Computed properties of SnCuPF (P4/mmm)

The formula and the starting structure were drawn at random, so another structure may well be more stable.

Structure relaxed by PBE in our DFT code. Relaxed separately: LDA+U (VASP; U = 3.32 eV on Co d, U = 6.2 eV on Ni d, U = 7 eV on Cu d, U = 5 eV on Zn d), the machine-learned potential CHGNet 0.3.0 and r2SCAN (our DFT code).

Computing times, on virtual CPUs of a shared Intel Xeon (Granite Rapids) server
Method | k-points | One run
PBE (our DFT code) | 10×10×8 | 26 s on 1 CPU
LDA+U (VASP) | 10×10×8 | not given
r2SCAN (our DFT code) | 10×10×8 | 51 s on 1 CPU
CHGNet 0.3.0 | n/a | under 1 s on 1 CPU
One run is the wall time to compute the 4-atom cell from scratch, at fixed geometry with those k-points, plus any analysis of its bands, orbitals and charges, which differs between methods.

The formation energy's elemental references include orthorhombic P. The Fermi velocity is from interpolated bands, which at times puts it 10 to 20% too low. The density of states is a broadened average over interpolated bands, and can be 20% or more from the value at the Fermi level itself.

The crystal is tetragonal (P4/mmm). Its primitive cell in JSON:
{"lattice_angstrom": [[3.9746, 0.0, 0.0], [0.0, 3.9746, 0.0], [0.0, 0.0, 4.5248]], "species": ["F", "P", "Cu", "Sn"], "fractional": [[0.0, 0.0, 0.5], [0.5, 0.5, 0.0], [0.5, 0.5, 0.5], [0.0, 0.0, 0.0]]}

Property | PBE | LDA+U | CHGNet 0.3.0 | r2SCAN
Formation energy (eV/atom) | −0.662 | n/a | n/a | −0.723
Volume per atom (Å³) | 17.87 | 16.34 | 18.16 | 17.19
Bulk modulus (GPa) | 66 | n/a | 71 | 77
Density of states at E_F (states/eV per atom) | 0.15 | 0.12 | n/a | 0.13
Shear modulus (GPa) | 34 | n/a | 14 | 39
Debye temperature from elasticity (K) | 319 | n/a | 212 | 341
Highest phonon at Γ (cm⁻¹) | 366 | n/a | 289 | 382
Mean Fermi velocity (10⁵ m/s) | 11.5 | n/a | n/a | n/a

It has no band gap in PBE.

At 0 K, PBE finds it unstable, with imaginary vibration at the zone centre (down to 44i cm⁻¹).